Relaxed structures: Zn0.375Cd0.625Se/Cd0.5625Mg0.4375S0.3125Se0.6875 on Zn0.625Cd0.375Se(001)

Each layer is strained to the substrate's lattice, and an alloy is one quasirandom cell.

Bulk Cd0.5625Mg0.4375S0.3125Se0.6875, strained in its (001) plane (9 Cd, 7 Mg, 5 S and 11 Se atoms), relaxed in r2SCAN+rVV10:
32
Lattice="8.235 0 0 0 8.235 0 0 0 12.2491" pbc="T T T"
Mg 4.032 4.112 0.822
Mg 0.086 4.178 0.768
Cd 0.03 8.192 0.805
Mg 4.117 0.001 0.88
S 6.152 0.014 2.234
S 2.038 4.045 2.243
Se 6.193 4.108 2.173
S 2.11 0.057 2.292
Mg 2.002 2.059 3.716
Cd 2.077 6.156 3.668
Cd 6.161 6.213 3.74
Cd 6.214 2.027 3.803
S 0.078 2.054 5.233
Se 4.037 2.116 5.293
Se 4.096 6.131 5.347
Se 0.025 6.177 5.297
Cd 0.036 0.077 6.824
Cd 0.045 4.039 6.834
Cd 4.081 0.02 6.886
Mg 4.09 4.114 6.887
Se 6.149 4.124 8.378
Se 6.198 8.224 8.439
Se 2.103 4.125 8.49
Se 2.032 8.23 8.534
Mg 2.062 2.064 9.994
Cd 6.14 2.077 10.024
Mg 2.002 6.174 10.038
Cd 6.222 6.151 10.075
Se 0.05 2.109 11.535
S 0.073 6.13 11.547
Se 4.04 2.04 11.595
Se 4.049 6.189 11.59

A superlattice of the two layers (28 Cd, 11 Mg, 9 S, 39 Se and 9 Zn atoms), relaxed in r2SCAN:
96
Lattice="8.235 0 0 0 8.235 0 0 0 36.6363" pbc="T T T"
Zn 0.03 0.145 0.722
Cd 0.023 4.006 0.732
Cd 4.113 0.08 0.827
Cd 4.129 4.036 0.825
Se 1.928 0.146 2.29
Se 6.329 0.158 2.253
Se 2.048 3.998 2.421
Se 6.22 3.996 2.403
Cd 2.01 6.23 3.803
Cd 6.253 6.241 3.772
Zn 2.029 2.029 3.867
Zn 6.237 2.027 3.858
Se 4.135 1.944 5.179
Se 0.013 2.06 5.321
Se 4.139 6.286 5.33
Se 0.005 6.175 5.487
Zn 4.141 0.033 6.735
Zn 0.02 0.036 6.761
Zn 0.009 4.081 6.776
Cd 4.126 4.074 6.76
Se 2.08 0.02 8.111
Se 6.191 0.022 8.112
Se 1.95 4.119 8.257
Se 6.3 4.12 8.254
Cd 2 2.014 9.828
Cd 6.234 2.019 9.823
Cd 2.004 6.242 9.831
Cd 6.233 6.241 9.828
Se 4.118 2.054 11.361
Se 4.119 6.184 11.402
Se 8.229 1.938 11.534
Se 8.232 6.315 11.572
Cd 4.12 0.024 13.023
Cd 4.115 4.095 13.001
Cd 8.224 4.108 13.027
Zn 8.21 0.033 13.076
Se 1.955 0.1 14.534
Se 6.257 0.086 14.573
Se 2.064 4.028 14.64
Se 6.154 4.026 14.654
Zn 2.033 2.03 16.053
Zn 6.158 2.037 16.08
Cd 2.054 6.219 16.093
Cd 6.161 6.194 16.142
Se 8.227 2.09 17.448
Se 4.086 2.004 17.457
Se 0.011 6.14 17.73
Se 4.086 6.2 17.758
Mg 0.068 4.033 19.116
Mg 4.025 4.02 19.062
Mg 4.098 0.075 19.171
Cd 8.233 0.086 19.173
S 2.057 3.983 20.536
Se 6.155 4.038 20.484
S 2.113 0.103 20.612
S 6.104 0.055 20.574
Cd 2.078 6.145 21.917
Cd 6.146 6.192 21.998
Mg 2.01 2.061 22.078
Cd 6.186 2.023 22.19
S 0.077 2.046 23.579
Se 4.085 6.11 23.634
Se 0.022 6.17 23.567
Se 4.015 2.103 23.671
Cd 0.041 0.042 25.147
Cd 0.044 4.056 25.15
Mg 4.087 4.122 25.216
Cd 4.076 8.206 25.22
Se 6.147 4.125 26.701
Se 2.103 4.127 26.813
Se 6.199 8.215 26.773
Se 2.031 8.214 26.878
Mg 2.083 2.068 28.316
Cd 6.142 2.078 28.356
Cd 6.206 6.141 28.413
Mg 2.009 6.153 28.377
Se 0.066 2.127 29.856
Se 4.043 2.055 29.948
S 0.074 6.114 29.863
Se 4.041 6.17 29.946
Cd 0.036 8.188 31.342
Mg 0.092 4.186 31.354
Mg 4.028 4.11 31.461
Mg 4.1 8.233 31.462
Se 6.22 4.132 32.786
S 6.163 8.219 32.777
S 2.089 0.043 32.865
S 2.013 4.072 32.871
Mg 1.968 2.042 34.279
Cd 6.271 1.993 34.334
Cd 2.038 6.186 34.324
Cd 6.211 6.24 34.367
Se 4.056 2.061 35.739
S 0.08 1.947 35.856
Se 4.114 6.175 35.937
Se 0.02 6.294 36.027
